Relaxed structures: I-42d CuAlS2(103) on Fm-3m CaO(100)

2 cells of CuAlS2(103) on 9 of CaO(100), with [3-1-1] along [011]; the film is strained by +4.5% and −1.2% in the plane and −1.4% along its normal. The learned potential PET-MAD placed the film on the substrate, for up to three pairs of terminations. DFT then relaxed up to 6 Å on each side of the interface, with the rest of the substrate held and the rest of the film rigid, and the same atoms of each slab alone.

The interface (28 Al, 72 Ca, 28 Cu, 72 O and 56 S atoms), relaxed in r2SCAN+rVV10:
256
Lattice="-10.1675 0 0 -3.3892 -10.1675 0 0 0 51.84" pbc="T T F"
Ca -11.861 -8.476 6.599
Ca -8.472 -8.476 6.599
Ca -5.083 -8.476 6.599
O -10.168 -6.781 6.63
O -6.779 -6.781 6.63
O -3.39 -6.781 6.63
Ca -11.861 -5.087 6.599
Ca -8.472 -5.087 6.599
Ca -5.083 -5.087 6.599
O -10.168 -3.392 6.63
O -6.779 -3.392 6.63
O -3.39 -3.392 6.63
Ca -8.472 -1.698 6.599
Ca -5.083 -1.698 6.599
Ca -1.694 -1.698 6.599
O -6.779 -0.003 6.63
O -3.39 -0.003 6.63
O -0.001 -0.003 6.63
O -11.863 -8.473 8.975
O -8.474 -8.473 8.975
O -5.085 -8.473 8.975
Ca -10.167 -6.779 8.965
Ca -6.778 -6.779 8.965
Ca -3.389 -6.779 8.965
O -8.474 -5.084 8.975
O -5.085 -5.084 8.975
O -1.695 -5.084 8.975
Ca -10.167 -3.39 8.965
Ca -6.778 -3.39 8.965
Ca -3.389 -3.39 8.965
O -8.474 -1.695 8.975
O -5.085 -1.695 8.975
O -1.695 -1.695 8.975
Ca -10.167 -0.001 8.965
Ca -6.778 -0.001 8.965
Ca -3.389 -0.001 8.965
Ca -11.862 -8.473 11.357
Ca -8.473 -8.473 11.357
Ca -5.084 -8.473 11.357
O -10.168 -6.778 11.357
O -6.778 -6.778 11.357
O -3.389 -6.778 11.357
Ca -8.473 -5.084 11.357
Ca -5.084 -5.084 11.357
Ca -1.695 -5.084 11.357
O -10.168 -3.389 11.357
O -6.778 -3.389 11.357
O -3.389 -3.389 11.357
Ca -8.473 -1.695 11.357
Ca -5.084 -1.695 11.357
Ca -1.695 -1.695 11.357
O -6.778 0 11.357
O -3.389 0 11.357
O 0 0 11.357
O -11.862 -8.473 13.754
O -8.473 -8.473 13.754
O -5.084 -8.473 13.754
Ca -10.168 -6.778 13.754
Ca -6.778 -6.778 13.754
Ca -3.389 -6.778 13.754
O -8.473 -5.084 13.754
O -5.084 -5.084 13.754
O -1.695 -5.084 13.754
Ca -10.168 -3.389 13.754
Ca -6.778 -3.389 13.754
Ca -3.389 -3.389 13.754
O -8.473 -1.695 13.754
O -5.084 -1.695 13.754
O -1.695 -1.695 13.754
Ca -6.778 0 13.754
Ca -3.389 0 13.754
Ca 0 0 13.754
Ca -11.862 -8.473 16.15
Ca -8.473 -8.473 16.15
Ca -5.084 -8.473 16.15
O -10.168 -6.778 16.15
O -6.778 -6.778 16.15
O -3.389 -6.778 16.15
Ca -8.473 -5.084 16.15
Ca -5.084 -5.084 16.15
Ca -1.695 -5.084 16.15
O -10.168 -3.389 16.15
O -6.778 -3.389 16.15
O -3.389 -3.389 16.15
Ca -8.473 -1.695 16.15
Ca -5.084 -1.695 16.15
Ca -1.695 -1.695 16.15
O -6.778 0 16.15
O -3.389 0 16.15
O 0 0 16.15
O -11.862 -8.473 18.547
O -8.473 -8.473 18.547
O -5.084 -8.473 18.547
Ca -10.168 -6.778 18.547
Ca -6.778 -6.778 18.547
Ca -3.389 -6.778 18.547
O -8.473 -5.084 18.547
O -5.084 -5.084 18.547
O -1.695 -5.084 18.547
Ca -10.168 -3.389 18.547
Ca -6.778 -3.389 18.547
Ca -3.389 -3.389 18.547
O -8.473 -1.695 18.547
O -5.084 -1.695 18.547
O -1.695 -1.695 18.547
Ca -6.778 0 18.547
Ca -3.389 0 18.547
Ca 0 0 18.547
Ca -1.687 -1.7 20.839
Ca -11.838 -8.462 20.907
Ca -5.089 -8.484 20.934
O -10.157 -6.774 20.935
O -6.782 -6.783 20.942
O -3.401 -6.782 20.912
Ca -8.479 -5.084 20.939
Ca -5.09 -5.077 20.925
Ca -1.693 -5.073 20.939
O -6.761 -3.395 20.934
Ca -8.472 -1.709 20.927
O -0.029 -0.032 20.947
O -10.159 -10.164 20.951
Ca -8.482 -8.474 20.951
O -10.211 -3.365 20.979
O -3.369 -3.336 20.991
Ca -5.081 -1.684 20.974
O -3.353 -0.039 21.005
O -5.068 -8.491 23.23
O -11.842 -8.431 23.19
Ca -3.399 -6.783 23.228
O -8.439 -5.09 23.248
O -5.105 -5.091 23.246
O -1.797 -5.053 23.185
O -8.46 -1.758 23.157
Ca -13.424 -10.069 23.315
O -8.472 -8.485 23.28
Ca -6.78 -6.77 23.294
Ca -6.796 -3.381 23.307
O -5.051 -1.673 23.329
Ca -6.834 -10.069 23.419
Ca -10.174 -6.795 23.355
Ca -10.098 -3.486 23.445
Ca -3.461 -3.46 23.402
Ca -6.816 -0.016 23.36
O -1.583 -1.736 24.293
S -10.537 -5.388 25.893
Al -1.099 -1.196 25.878
S -9.235 -0.393 25.941
S -4.179 -4.505 26.305
S -5.977 -9.612 26.396
Al -2.305 -5.692 26.7
S -9.475 -8.633 27.239
S -7.615 -3.458 27.18
Al -7.838 -10.081 27.412
Al -6.005 -4.917 27.521
Cu -11.693 -9.375 27.583
Cu -9.762 -4.189 27.655
S -2.836 -7.501 27.93
S -1.212 -2.515 27.864
Cu -4.982 -8.458 28.164
Cu -3.296 -3.453 28.175
S -6.501 -6.76 28.619
S -4.785 -1.688 28.686
Al -8.742 -7.383 28.952
Al -7.019 -2.256 28.98
S -10.061 -5.657 29.476
S -8.401 -0.582 29.462
Al -10.536 -1.404 29.64
Al -12.185 -6.458 29.752
S -5.077 -9.768 30.082
S -3.419 -4.712 30.128
Cu -5.625 -5.489 30.325
Cu -3.875 -0.382 30.376
S -8.665 -8.752 30.787
S -6.978 -3.666 30.787
Cu -10.812 -9.533 31.175
Cu -9.114 -4.431 31.195
S -12.311 -7.811 31.518
S -10.617 -2.728 31.518
Al -4.279 -8.587 31.864
Al -2.584 -3.503 31.864
S -5.703 -6.874 32.25
S -4.008 -1.79 32.25
Al -7.848 -7.628 32.584
Al -6.153 -2.545 32.584
S -9.228 -5.879 32.978
S -7.534 -0.795 32.978
Cu -11.404 -6.633 33.304
Cu -9.709 -1.55 33.304
S -4.359 -9.946 33.675
S -2.664 -4.862 33.675
Cu -4.826 -5.652 34.02
Cu -3.132 -0.568 34.02
S -7.983 -8.992 34.383
S -6.288 -3.908 34.383
Al -10.118 -9.768 34.73
Al -8.423 -4.684 34.73
S -11.541 -8.054 35.116
S -9.847 -2.97 35.116
Al -3.519 -8.809 35.45
Al -1.824 -3.725 35.45
S -4.899 -7.06 35.844
S -3.205 -1.976 35.844
Cu -7.075 -7.814 36.17
Cu -5.381 -2.73 36.17
S -8.503 -6.043 36.541
S -6.809 -0.959 36.541
Cu -10.665 -6.833 36.886
Cu -8.97 -1.749 36.886
S -1.959 -5.089 37.249
S -0.265 -0.005 37.249
Al -4.094 -5.864 37.596
Al -2.4 -0.781 37.596
S -7.213 -9.235 37.982
S -5.518 -4.151 37.982
Al -9.358 -9.99 38.316
Al -7.663 -4.906 38.316
S -10.738 -8.24 38.71
S -9.043 -3.156 38.71
Cu -12.914 -8.995 39.036
Cu -11.219 -3.911 39.036
S -4.175 -7.223 39.407
S -2.48 -2.139 39.407
Cu -6.336 -8.013 39.752
Cu -4.642 -2.929 39.752
S -7.798 -6.269 40.115
S -6.103 -1.185 40.115
Al -9.93 -7.063 40.445
Al -8.236 -1.979 40.445
S -11.339 -5.341 40.84
S -9.644 -0.257 40.84
Al -3.313 -6.136 41.211
Al -1.619 -1.052 41.211
S -6.329 -9.408 41.554
S -4.635 -4.325 41.554
Cu -8.503 -10.113 41.887
Cu -6.808 -5.029 41.887
S -9.989 -8.392 42.287
S -8.295 -3.308 42.287
Cu -12.245 -9.529 42.815
Cu -10.551 -4.445 42.815
S -3.388 -7.529 42.993
S -1.694 -2.446 42.993
Al -5.542 -8.319 43.423
Al -3.847 -3.235 43.423
Al -9.277 -6.75 43.633
S -7.031 -6.552 43.631
Al -7.582 -1.666 43.633
S -5.337 -1.468 43.631
Cu -2.512 -5.887 44.312
Cu -0.817 -0.803 44.312
Cu -5.61 -5.296 44.62
Cu -3.915 -0.212 44.62
S -10.517 -5.487 44.818
S -8.822 -0.403 44.818
S -5.538 -9.429 45.316
S -3.844 -4.345 45.316

The strained slab of I-42d CuAlS2(103) alone (28 Al, 28 Cu and 56 S atoms), relaxed in r2SCAN+rVV10:
112
Lattice="-10.1675 0 0 -3.3892 -10.1675 0 0 0 33.6" pbc="T T F"
S -10.898 -5.375 6.847
S -9.204 -0.291 6.847
S -5.97 -9.558 7.731
S -4.276 -4.475 7.732
Al -2.484 -5.818 7.918
Al -0.789 -0.735 7.918
S -9.436 -8.592 8.652
S -7.742 -3.507 8.651
Cu -12.112 -9.653 8.841
Cu -10.418 -4.569 8.841
Al -7.809 -10.019 8.855
Al -6.115 -4.934 8.855
S -2.875 -7.539 9.338
S -1.18 -2.456 9.338
Cu -5.027 -8.488 9.575
Cu -3.333 -3.405 9.575
S -6.492 -6.736 10.078
S -4.797 -1.653 10.078
Al -8.727 -7.367 10.36
Al -7.032 -2.283 10.36
S -10.09 -5.636 10.828
S -8.395 -0.552 10.828
Al -12.208 -6.457 11.133
Al -10.513 -1.373 11.133
S -5.095 -9.764 11.522
S -3.4 -4.68 11.522
Cu -5.606 -5.451 11.785
Cu -3.912 -0.367 11.785
S -8.678 -8.723 12.209
S -6.983 -3.639 12.209
Cu -10.822 -9.53 12.581
Cu -9.127 -4.446 12.581
S -12.306 -7.797 12.934
S -10.612 -2.713 12.934
Al -4.274 -8.572 13.281
Al -2.579 -3.489 13.281
S -5.698 -6.859 13.666
S -4.003 -1.775 13.666
Al -7.843 -7.614 14.001
Al -6.148 -2.53 14.001
S -9.223 -5.865 14.395
S -7.529 -0.781 14.395
Cu -11.399 -6.619 14.721
Cu -9.704 -1.535 14.721
S -4.354 -9.931 15.091
S -2.66 -4.847 15.091
Cu -4.821 -5.637 15.437
Cu -3.127 -0.554 15.437
S -7.978 -8.977 15.8
S -6.283 -3.893 15.8
Al -10.113 -9.753 16.147
Al -8.418 -4.669 16.147
S -11.537 -8.04 16.532
S -9.842 -2.956 16.532
Al -3.514 -8.794 16.867
Al -1.82 -3.711 16.867
S -4.894 -7.045 17.261
S -3.2 -1.961 17.261
Cu -7.07 -7.8 17.587
Cu -5.376 -2.716 17.587
S -8.498 -6.028 17.957
S -6.804 -0.944 17.957
Cu -10.66 -6.818 18.303
Cu -8.965 -1.734 18.303
S -3.649 -10.158 18.666
S -1.954 -5.074 18.666
Al -4.09 -5.85 19.013
Al -2.395 -0.766 19.013
S -7.208 -9.22 19.398
S -5.513 -4.136 19.398
Al -9.353 -9.975 19.733
Al -7.658 -4.891 19.733
S -10.733 -8.226 20.127
S -9.039 -3.142 20.127
Cu -12.909 -8.98 20.453
Cu -11.214 -3.896 20.453
S -4.17 -7.208 20.823
S -2.475 -2.125 20.823
Cu -6.331 -7.998 21.169
Cu -4.637 -2.915 21.169
S -7.793 -6.255 21.532
S -6.098 -1.171 21.532
Al -9.926 -7.048 21.862
Al -8.231 -1.965 21.862
S -11.334 -5.326 22.256
S -9.639 -0.242 22.256
Al -3.308 -6.121 22.628
Al -1.614 -1.037 22.628
S -6.324 -9.394 22.971
S -4.63 -4.31 22.971
Cu -8.498 -10.099 23.304
Cu -6.803 -5.015 23.304
S -9.985 -8.377 23.703
S -8.29 -3.294 23.703
Cu -12.241 -9.514 24.231
Cu -10.546 -4.431 24.231
S -3.383 -7.515 24.409
S -1.689 -2.431 24.409
Al -5.537 -8.304 24.84
Al -3.842 -3.221 24.84
Al -9.272 -6.736 25.049
S -7.026 -6.537 25.047
Al -7.577 -1.652 25.049
S -5.332 -1.454 25.047
Cu -2.507 -5.872 25.729
Cu -0.812 -0.789 25.729
Cu -5.605 -5.281 26.037
Cu -3.911 -0.198 26.037
S -10.512 -5.472 26.235
S -8.818 -0.388 26.235
S -5.533 -9.414 26.733
S -3.839 -4.33 26.733

The interface (28 Al, 72 Ca, 28 Cu, 72 O and 56 S atoms), relaxed in r2SCAN+rVV10:
256
Lattice="-10.1675 0 0 -3.3892 -10.1675 0 0 0 53.76" pbc="T T F"
Ca -11.861 -8.476 7.415
Ca -8.472 -8.476 7.415
Ca -5.083 -8.476 7.415
O -10.168 -6.781 7.446
O -6.779 -6.781 7.446
O -3.39 -6.781 7.446
Ca -11.861 -5.087 7.415
Ca -8.472 -5.087 7.415
Ca -5.083 -5.087 7.415
O -10.168 -3.392 7.446
O -6.779 -3.392 7.446
O -3.39 -3.392 7.446
Ca -8.472 -1.698 7.415
Ca -5.083 -1.698 7.415
Ca -1.694 -1.698 7.415
O -6.779 -0.003 7.446
O -3.39 -0.003 7.446
O -0.001 -0.003 7.446
O -11.863 -8.473 9.791
O -8.474 -8.473 9.791
O -5.085 -8.473 9.791
Ca -10.167 -6.779 9.781
Ca -6.778 -6.779 9.781
Ca -3.389 -6.779 9.781
O -8.474 -5.084 9.791
O -5.085 -5.084 9.791
O -1.695 -5.084 9.791
Ca -10.167 -3.39 9.781
Ca -6.778 -3.39 9.781
Ca -3.389 -3.39 9.781
O -8.474 -1.695 9.791
O -5.085 -1.695 9.791
O -1.695 -1.695 9.791
Ca -10.167 -0.001 9.781
Ca -6.778 -0.001 9.781
Ca -3.389 -0.001 9.781
Ca -11.862 -8.473 12.173
Ca -8.473 -8.473 12.173
Ca -5.084 -8.473 12.173
O -10.168 -6.778 12.173
O -6.778 -6.778 12.173
O -3.389 -6.778 12.173
Ca -8.473 -5.084 12.173
Ca -5.084 -5.084 12.173
Ca -1.695 -5.084 12.173
O -10.168 -3.389 12.173
O -6.778 -3.389 12.173
O -3.389 -3.389 12.173
Ca -8.473 -1.695 12.173
Ca -5.084 -1.695 12.173
Ca -1.695 -1.695 12.173
O -6.778 0 12.173
O -3.389 0 12.173
O 0 0 12.173
O -11.862 -8.473 14.569
O -8.473 -8.473 14.569
O -5.084 -8.473 14.569
Ca -10.168 -6.778 14.569
Ca -6.778 -6.778 14.569
Ca -3.389 -6.778 14.569
O -8.473 -5.084 14.569
O -5.084 -5.084 14.569
O -1.695 -5.084 14.569
Ca -10.168 -3.389 14.569
Ca -6.778 -3.389 14.569
Ca -3.389 -3.389 14.569
O -8.473 -1.695 14.569
O -5.084 -1.695 14.569
O -1.695 -1.695 14.569
Ca -6.778 0 14.569
Ca -3.389 0 14.569
Ca 0 0 14.569
Ca -11.862 -8.473 16.966
Ca -8.473 -8.473 16.966
Ca -5.084 -8.473 16.966
O -10.168 -6.778 16.966
O -6.778 -6.778 16.966
O -3.389 -6.778 16.966
Ca -8.473 -5.084 16.966
Ca -5.084 -5.084 16.966
Ca -1.695 -5.084 16.966
O -10.168 -3.389 16.966
O -6.778 -3.389 16.966
O -3.389 -3.389 16.966
Ca -8.473 -1.695 16.966
Ca -5.084 -1.695 16.966
Ca -1.695 -1.695 16.966
O -6.778 0 16.966
O -3.389 0 16.966
O 0 0 16.966
O -11.862 -8.473 19.362
O -8.473 -8.473 19.362
O -5.084 -8.473 19.362
Ca -10.168 -6.778 19.362
Ca -6.778 -6.778 19.362
Ca -3.389 -6.778 19.362
O -8.473 -5.084 19.362
O -5.084 -5.084 19.362
O -1.695 -5.084 19.362
Ca -10.168 -3.389 19.362
Ca -6.778 -3.389 19.362
Ca -3.389 -3.389 19.362
O -8.473 -1.695 19.362
O -5.084 -1.695 19.362
O -1.695 -1.695 19.362
Ca -6.778 0 19.362
Ca -3.389 0 19.362
Ca 0 0 19.362
O -6.789 -10.164 21.726
Ca -11.864 -8.471 21.748
Ca -8.458 -8.47 21.733
Ca -5.098 -8.457 21.718
Ca -8.472 -1.688 21.741
Ca -5.08 -1.699 21.736
Ca -1.696 -1.68 21.73
O -10.168 -6.763 21.762
O -6.787 -6.765 21.752
O -3.378 -6.764 21.768
Ca -8.46 -5.083 21.767
Ca -5.079 -5.093 21.769
Ca -1.704 -5.101 21.756
O -10.162 -3.387 21.791
O -6.796 -3.369 21.793
O -3.368 -3.413 21.772
O -10.141 -0.007 21.756
O -6.793 -0.027 21.765
O -11.81 -8.499 24.021
O -8.479 -8.494 24.048
O -5.15 -8.469 23.967
O -5.07 -1.689 24.016
O -1.657 -1.646 23.978
Ca -6.772 -10.164 24.102
Ca -10.101 -10.132 24.112
Ca -3.476 -10.054 24.13
Ca -10.118 -6.843 24.111
O -5.062 -5.075 24.095
O -8.482 -5.045 24.087
Ca -10.206 -3.389 24.117
Ca -3.416 -3.318 24.15
Ca -6.785 -6.793 24.185
Ca -3.442 -6.831 24.193
O -11.833 -5.156 24.247
Ca -6.703 -3.444 24.182
O -8.477 -1.692 24.347
Cu -8.721 -1.604 26.136
Cu -11.635 -5.198 26.163
S -3.684 -8.359 26.707
S -2.135 -3.115 26.766
S -7.376 -7.254 27.174
S -5.79 -2.198 27.182
Cu -5.697 -8.667 27.588
Cu -4.139 -3.642 27.635
S -11.01 -6.398 27.942
Al -9.22 -7.701 28.201
Al -7.587 -2.797 28.217
S -9.299 -1.361 28.19
Al -2.967 -7.307 28.427
Al -1.318 -2.172 28.53
S -4.303 -5.496 28.922
S -2.626 -0.352 28.923
Cu -6.481 -6.401 29.106
Cu -4.811 -1.293 29.089
S -9.509 -9.485 29.541
S -7.841 -4.499 29.616
Cu -10.084 -5.361 29.789
Cu -8.292 -0.112 29.913
S -2.995 -8.576 30.339
S -1.295 -3.544 30.345
Al -3.444 -4.311 30.642
Al -5.13 -9.369 30.653
S -4.865 -2.572 31.037
S -6.56 -7.652 31.06
Al -8.681 -8.433 31.392
Al -6.987 -3.35 31.399
S -10.045 -6.652 31.734
S -8.344 -1.562 31.737
Cu -12.213 -7.431 32.1
Cu -10.519 -2.347 32.1
S -3.474 -5.659 32.471
S -1.78 -0.576 32.471
Cu -5.636 -6.449 32.816
Cu -3.941 -1.365 32.816
S -8.792 -9.789 33.179
S -7.098 -4.705 33.179
Al -9.233 -5.481 33.526
Al -7.538 -0.397 33.526
S -12.351 -8.851 33.912
S -10.656 -3.768 33.912
Al -4.329 -9.606 34.246
Al -2.634 -4.522 34.246
S -5.709 -7.857 34.64
S -4.014 -2.773 34.64
Cu -7.885 -8.611 34.966
Cu -6.19 -3.528 34.966
S -9.313 -6.84 35.337
S -7.618 -1.756 35.337
Cu -11.475 -7.63 35.682
Cu -9.78 -2.546 35.682
S -2.769 -5.886 36.045
S -1.074 -0.802 36.045
Al -4.904 -6.662 36.392
Al -3.21 -1.578 36.392
S -8.022 -10.032 36.778
S -6.328 -4.948 36.778
Al -8.473 -5.703 37.112
Al -6.778 -0.619 37.112
S -11.548 -9.037 37.506
S -9.853 -3.954 37.506
Cu -3.556 -9.792 37.832
Cu -1.861 -4.708 37.832
S -4.984 -8.02 38.203
S -3.29 -2.937 38.203
Cu -7.146 -8.81 38.548
Cu -5.451 -3.727 38.548
S -8.608 -7.067 38.911
S -6.913 -1.983 38.911
Al -10.743 -7.842 39.258
Al -9.048 -2.758 39.258
S -12.166 -6.129 39.644
S -10.472 -1.045 39.644
Al -4.144 -6.884 39.978
Al -2.45 -1.8 39.978
S -5.524 -5.134 40.372
S -3.83 -0.051 40.372
Cu -7.7 -5.889 40.698
Cu -6.006 -0.805 40.698
S -10.766 -9.187 41.073
S -9.072 -4.104 41.073
Cu -12.91 -9.978 41.492
Cu -11.215 -4.894 41.492
S -4.269 -8.268 41.772
S -2.575 -3.184 41.772
Al -6.398 -9.075 42.132
Al -4.703 -3.991 42.132
S -7.767 -7.31 42.496
S -6.072 -2.226 42.496
Al -9.865 -8.105 42.892
Al -8.171 -3.021 42.892
S -11.377 -6.41 43.207
S -9.682 -1.327 43.207
Cu -3.356 -7.262 43.659
Cu -1.661 -2.178 43.659
S -4.702 -5.312 43.954
S -3.008 -0.228 43.954
Al -12.267 -9.761 44.338
Al -10.572 -4.677 44.338
Cu -6.88 -6.404 44.435
Cu -5.186 -1.32 44.435
S -10.102 -9.497 44.61
S -8.408 -4.414 44.61
Al -5.672 -8.745 45.339
Al -3.978 -3.662 45.339
S -3.432 -8.538 45.579
S -1.738 -3.454 45.579
S -6.891 -7.418 46.401
S -5.197 -2.334 46.401

The strained slab of I-42d CuAlS2(103) alone (28 Al, 28 Cu and 56 S atoms), relaxed in r2SCAN+rVV10:
112
Lattice="-10.1675 0 0 -3.3892 -10.1675 0 0 0 33.6" pbc="T T F"
S -3.734 -8.039 6.842
S -2.039 -2.955 6.842
Cu -13.086 -9.871 7.499
S -7.316 -7.29 7.452
Cu -11.391 -4.788 7.499
S -5.622 -2.206 7.452
Cu -5.613 -8.741 7.887
Cu -3.919 -3.658 7.887
Al -9.077 -7.831 8.531
S -10.937 -6.589 8.521
Al -7.382 -2.747 8.531
S -9.242 -1.505 8.521
Al -2.999 -7.287 8.775
Al -1.305 -2.203 8.775
S -4.287 -5.452 9.241
S -2.592 -0.369 9.241
Cu -6.527 -6.439 9.417
Cu -4.832 -1.355 9.418
S -9.487 -9.537 9.92
S -7.793 -4.454 9.92
Cu -10.021 -5.253 10.213
Cu -8.327 -0.169 10.213
S -3.004 -8.588 10.662
S -1.31 -3.505 10.662
Al -5.13 -9.391 10.99
Al -3.435 -4.307 10.99
S -6.544 -7.654 11.39
S -4.85 -2.571 11.39
Al -8.668 -8.431 11.742
Al -6.973 -3.347 11.742
S -10.03 -6.65 12.09
S -8.336 -1.567 12.09
Cu -12.203 -7.435 12.441
Cu -10.509 -2.351 12.441
S -3.464 -5.663 12.812
S -1.769 -0.58 12.812
Cu -5.625 -6.453 13.157
Cu -3.931 -1.369 13.157
S -8.782 -9.793 13.52
S -7.087 -4.71 13.52
Al -9.223 -5.485 13.867
Al -7.528 -0.401 13.867
S -12.341 -8.856 14.252
S -10.646 -3.772 14.252
Al -4.318 -9.61 14.587
Al -2.624 -4.527 14.587
S -5.699 -7.861 14.981
S -4.004 -2.777 14.981
Cu -7.875 -8.616 15.307
Cu -6.18 -3.532 15.307
S -9.303 -6.844 15.678
S -7.608 -1.76 15.678
Cu -11.464 -7.634 16.023
Cu -9.77 -2.55 16.023
S -2.758 -5.89 16.386
S -1.064 -0.806 16.386
Al -4.894 -6.666 16.733
Al -3.199 -1.582 16.733
S -8.012 -10.036 17.118
S -6.317 -4.952 17.118
Al -8.463 -5.707 17.453
Al -6.768 -0.623 17.453
S -11.537 -9.042 17.847
S -9.843 -3.958 17.847
Cu -3.546 -9.796 18.173
Cu -1.851 -4.712 18.173
S -4.974 -8.024 18.544
S -3.279 -2.941 18.544
Cu -7.135 -8.814 18.889
Cu -5.441 -3.731 18.889
S -8.597 -7.071 19.252
S -6.903 -1.987 19.252
Al -10.733 -7.846 19.599
Al -9.038 -2.763 19.599
S -12.156 -6.133 19.984
S -10.461 -1.049 19.984
Al -4.134 -6.888 20.319
Al -2.439 -1.804 20.319
S -5.514 -5.138 20.713
S -3.82 -0.055 20.713
Cu -7.69 -5.893 21.039
Cu -5.995 -0.809 21.039
S -10.756 -9.191 21.413
S -9.061 -4.108 21.413
Cu -12.9 -9.982 21.833
Cu -11.205 -4.898 21.833
S -4.259 -8.272 22.113
S -2.564 -3.188 22.113
Al -6.388 -9.079 22.472
Al -4.693 -3.995 22.472
S -7.757 -7.314 22.837
S -6.062 -2.23 22.837
Al -9.855 -8.109 23.233
Al -8.16 -3.025 23.233
S -11.366 -6.414 23.548
S -9.672 -1.331 23.548
Cu -3.345 -7.266 24
Cu -1.651 -2.182 24
S -4.692 -5.316 24.295
S -2.998 -0.232 24.295
Al -12.257 -9.765 24.679
Al -10.562 -4.681 24.679
Cu -6.87 -6.408 24.776
Cu -5.175 -1.324 24.776
S -10.092 -9.502 24.951
S -8.397 -4.418 24.951
Al -5.662 -8.749 25.68
Al -3.967 -3.666 25.68
S -3.422 -8.542 25.92
S -1.727 -3.459 25.92
S -6.881 -7.422 26.741
S -5.186 -2.338 26.741
